Relaxed point defects in Ge2Ca4S3 (P63/mmc)

Each is one defect in a periodic cell, named by the atoms that it adds and removes. Nearby atoms may have rearranged, and its site needn't be the most stable one. Unless it was free, the lattice is the bulk crystal's, which may come from another functional.

One S vacancy (Ca56Ge28S41), relaxed in r2SCAN+rVV10:
125
Lattice="-9.9376 -3.4425 0 7.9501 -6.885 0 0 0 30.4646" pbc="T T T"
Ge -0.001 -9.181 0.557
Ge -5.969 -5.732 0.56
Ge -1.989 -5.745 0.56
Ge 1.988 -5.737 0.552
Ge 5.964 -5.738 0.557
Ge -3.968 -2.292 0.56
Ge 0 -2.294 0.557
Ca -1.987 -8.049 2.629
Ca 1.985 -8.034 2.618
Ca -7.965 -4.582 2.629
Ca -3.975 -4.59 2.62
Ca 0 -4.588 2.618
Ca 3.977 -4.591 2.618
Ca -1.973 -1.139 2.629
S -3.972 -6.89 4.255
S -0.002 -6.89 4.254
S 3.98 -6.884 4.254
S -5.969 -3.443 4.255
S -1.985 -3.437 4.255
S 1.984 -3.438 4.254
Ca -0.007 -9.184 5.898
Ca -5.964 -5.737 5.898
Ca -1.987 -5.739 5.898
Ca 1.988 -5.737 5.897
Ca 5.97 -5.742 5.898
Ca -3.974 -2.294 5.898
Ca 0 -2.287 5.898
S -1.987 -8.036 7.611
S 1.981 -8.035 7.608
S -7.953 -4.589 7.611
S -3.975 -4.59 7.613
S 0.001 -4.583 7.608
S 3.981 -4.594 7.608
S -1.985 -1.146 7.611
Ca -0.001 -9.181 9.329
Ca -5.961 -5.739 9.325
Ca -1.987 -5.735 9.325
Ca 1.988 -5.737 9.323
Ca 5.964 -5.738 9.329
Ca -3.977 -2.295 9.325
Ca 0 -2.294 9.329
S -3.974 -6.885 10.974
S 0 -6.884 10.973
S 3.974 -6.885 10.973
S -5.963 -3.443 10.974
S -1.988 -3.442 10.974
S 1.988 -3.443 10.973
S 0 0 10.976
Ca -1.987 -8.032 12.611
Ca 1.987 -8.033 12.61
Ca -7.95 -4.591 12.611
Ca -3.975 -4.59 12.61
Ca 0 -4.59 12.61
Ca 3.975 -4.59 12.61
Ca -1.988 -1.147 12.611
Ge 0 -9.18 14.679
Ge -5.963 -5.738 14.679
Ge -1.987 -5.737 14.679
Ge 1.988 -5.737 14.679
Ge 5.963 -5.737 14.679
Ge -3.975 -2.295 14.679
Ge 0 -2.295 14.679
Ge -1.987 -8.033 15.779
Ge 1.987 -8.032 15.78
Ge -7.95 -4.59 15.779
Ge -3.975 -4.59 15.779
Ge 0 -4.59 15.78
Ge 3.975 -4.59 15.78
Ge -1.988 -1.147 15.779
Ca 0 -9.18 17.851
Ca -5.963 -5.738 17.851
Ca -1.987 -5.737 17.851
Ca 1.988 -5.737 17.851
Ca 5.963 -5.738 17.851
Ca -3.975 -2.295 17.851
Ca 0 -2.295 17.851
S -3.975 -6.885 19.485
S 0 -6.885 19.485
S 3.975 -6.885 19.485
S -5.963 -3.443 19.485
S -1.988 -3.442 19.485
S 1.988 -3.443 19.485
S 0 0 19.485
Ca -1.987 -8.032 21.136
Ca 1.988 -8.032 21.137
Ca -7.95 -4.59 21.136
Ca -3.975 -4.59 21.137
Ca 0 -4.59 21.137
Ca 3.975 -4.59 21.137
Ca -1.988 -1.147 21.136
S 0 -9.18 22.849
S -5.962 -5.737 22.849
S -1.988 -5.737 22.849
S 1.988 -5.737 22.849
S 5.963 -5.737 22.849
S -3.975 -2.295 22.849
S 0 -2.295 22.849
Ca -1.988 -8.032 24.565
Ca 1.988 -8.032 24.566
Ca -7.95 -4.59 24.565
Ca -3.975 -4.59 24.566
Ca 0 -4.59 24.566
Ca 3.975 -4.59 24.566
Ca -1.987 -1.148 24.565
S -3.976 -6.885 26.214
S 0 -6.885 26.213
S 3.976 -6.885 26.213
S -5.962 -3.442 26.214
S -1.987 -3.443 26.214
S 1.987 -3.442 26.213
S 0 0 26.214
Ca 0 -9.18 27.85
Ca -5.964 -5.736 27.853
Ca -1.988 -5.739 27.853
Ca 1.988 -5.737 27.85
Ca 5.962 -5.737 27.85
Ca -3.973 -2.295 27.853
Ca 0 -2.296 27.85
Ge -1.987 -8.035 29.923
Ge 1.993 -8.034 29.919
Ge -7.953 -4.589 29.923
Ge -3.975 -4.59 29.925
Ge -0.004 -4.594 29.919
Ge 3.974 -4.585 29.919
Ge -1.985 -1.146 29.923
